Relaxed surfaces of Zr6As2O (C2/m)

Miller indices refer to the conventional cell with roughly a = 10.7 Å, b = 3.6 Å, c = 8.5 Å, beta = 92.1°. A slab's termination, or an adsorbate's site, needn't be the most stable one. Unless it was free, the lattice is the bulk crystal's, which may come from another functional.

A (310) slab (10 As, 5 O and 30 Zr atoms), relaxed in PBEsol:
45
Lattice="7.5621 0 0 -0.2247 8.4899 0 0 0 26.4336" pbc="T T F"
As 1.807 2.166 7.45
Zr 7.185 3.793 7.917
Zr 7.121 0.586 8.016
Zr 4.518 2.27 8.031
O 4.907 0.077 8.163
As 0.339 6.498 8.343
Zr 2.55 4.799 8.421
Zr 2.516 8.192 8.495
Zr 5.176 6.467 8.729
As 6.816 2.243 10.054
Zr 2.024 2.232 10.261
Zr 4.752 0.455 10.501
Zr 4.714 3.882 10.512
O 2.476 0.015 10.669
Zr 0.154 4.842 10.747
Zr 0.031 8.129 10.864
Zr 2.828 6.368 11.16
As 5.583 6.41 11.395
As 4.298 2.161 12.557
Zr 7.075 2.161 12.798
Zr 2.237 0.392 12.955
Zr 2.159 3.782 12.995
O 0 0 13.217
Zr 5.179 4.708 13.438
Zr 5.1 8.098 13.479
Zr 0.263 6.329 13.635
As 3.04 6.329 13.877
As 1.754 2.08 15.038
Zr 4.509 2.122 15.273
Zr 7.306 0.361 15.57
Zr 7.183 3.648 15.687
O 4.862 8.475 15.765
Zr 2.623 4.608 15.922
Zr 2.585 8.035 15.932
Zr 5.314 6.258 16.173
As 0.521 6.247 16.38
Zr 2.161 2.023 17.705
Zr 4.821 0.298 17.939
Zr 4.788 3.691 18.013
As 6.999 1.992 18.09
O 2.43 8.413 18.27
Zr 2.819 6.22 18.402
Zr 0.216 7.904 18.418
Zr 0.152 4.696 18.516
As 5.531 6.324 18.984

A (001) slab (4 As, 2 O and 12 Zr atoms), relaxed in PBEsol with the first 9 atoms held:
18
Lattice="3.5687 0 0 -1.7844 5.3414 0 0 0 30.216" pbc="T T F"
Zr 1.784 1.326 11.651
Zr 0 3.697 12.574
Zr 0 0.364 14.21
As 1.784 2.499 14.229
Zr 0 3.609 15.987
O 1.784 5.023 16.356
Zr 1.784 1.096 16.725
As 0 2.206 18.483
Zr 1.784 4.341 18.502
Zr 0 3.9 7.612
O 1.784 5.292 7.777
Zr 1.784 1.365 8.223
As 0 2.491 9.989
Zr 1.784 4.631 9.982
Zr 1.784 1.015 20.16
Zr 0 3.391 21.048
Zr 0 0.276 22.525
As 1.784 2.305 22.749

A (100) slab (6 As, 3 O and 18 Zr atoms), relaxed in PBEsol with the first 11 atoms held:
27
Lattice="3.5687 0 0 0 8.4929 0 0 0 30.4119" pbc="T T F"
Zr 1.784 6.523 12.237
O 1.784 0.2 12.838
Zr 1.784 2.37 13.439
Zr 0 4.963 14.304
Zr 0 8.377 14.265
As 1.784 6.662 15.44
As 0 2.431 15.573
Zr 1.784 0.716 16.748
Zr 1.784 4.13 16.708
Zr 0 6.723 17.574
O 0 0.4 18.175
O 0 0.247 7.65
Zr 0 2.183 8.349
Zr 1.784 8.206 8.702
Zr 1.784 4.712 9.026
As 0 6.495 10.119
As 1.784 2.243 10.34
Zr 0 0.508 11.406
Zr 0 3.976 11.393
Zr 0 2.552 18.786
Zr 1.784 0.074 19.615
Zr 1.784 5.113 19.646
As 0 6.832 20.701
As 1.784 2.581 20.937
Zr 0 4.388 22.044
Zr 0 0.793 22.076
Zr 1.784 6.838 22.715

A (20-1) slab (12 As, 6 O and 36 Zr atoms), relaxed in PBEsol:
54
Lattice="7.1375 0 0 1.7844 9.862 0 0 0 28.7897" pbc="T T F"
O 7.134 0.031 7.795
Zr 1.774 4.022 8.395
Zr 5.368 4.076 8.388
Zr 3.45 8.91 8.541
Zr 7.254 8.906 8.543
As 1.787 6.71 8.644
As 5.35 6.806 8.603
Zr 7.136 1.58 9.205
Zr 3.568 1.609 9.379
Zr 3.579 5.613 10.408
Zr 7.129 5.62 10.409
As 1.762 0.38 11.016
As 5.373 0.382 11.015
Zr 5.352 8.202 11.035
Zr 1.784 8.153 11.076
Zr 1.792 3.207 11.326
Zr 5.347 3.212 11.314
O 3.59 7.145 12.076
O 7.116 7.153 12.081
Zr 3.568 1.211 12.898
Zr 7.135 1.217 12.884
Zr 1.784 6.102 13.125
Zr 5.354 6.107 13.113
As 3.57 4.035 13.209
As 7.137 4.025 13.204
Zr 3.571 8.643 13.766
Zr 7.134 8.645 13.77
Zr 1.787 2.918 15.02
Zr 5.351 2.919 15.024
As 1.785 7.537 15.586
As 5.352 7.527 15.581
Zr 3.568 5.455 15.677
Zr 7.138 5.46 15.665
Zr 3.569 0.489 15.891
Zr 7.139 0.483 15.906
O 1.806 4.409 16.709
O 5.332 4.417 16.714
Zr 3.575 8.35 17.475
Zr 7.13 8.355 17.464
Zr 7.138 3.409 17.714
As 1.765 1.318 17.775
As 5.375 1.32 17.774
Zr 3.57 3.36 17.755
Zr 1.793 5.942 18.38
Zr 5.343 5.949 18.381
Zr 3.57 0.091 19.41
Zr 7.139 0.121 19.584
As 7.135 4.852 20.146
Zr 1.667 2.656 20.247
Zr 5.472 2.652 20.249
As 3.571 4.756 20.186
Zr 3.554 7.487 20.402
Zr 7.148 7.54 20.395
O 7.141 1.669 20.995
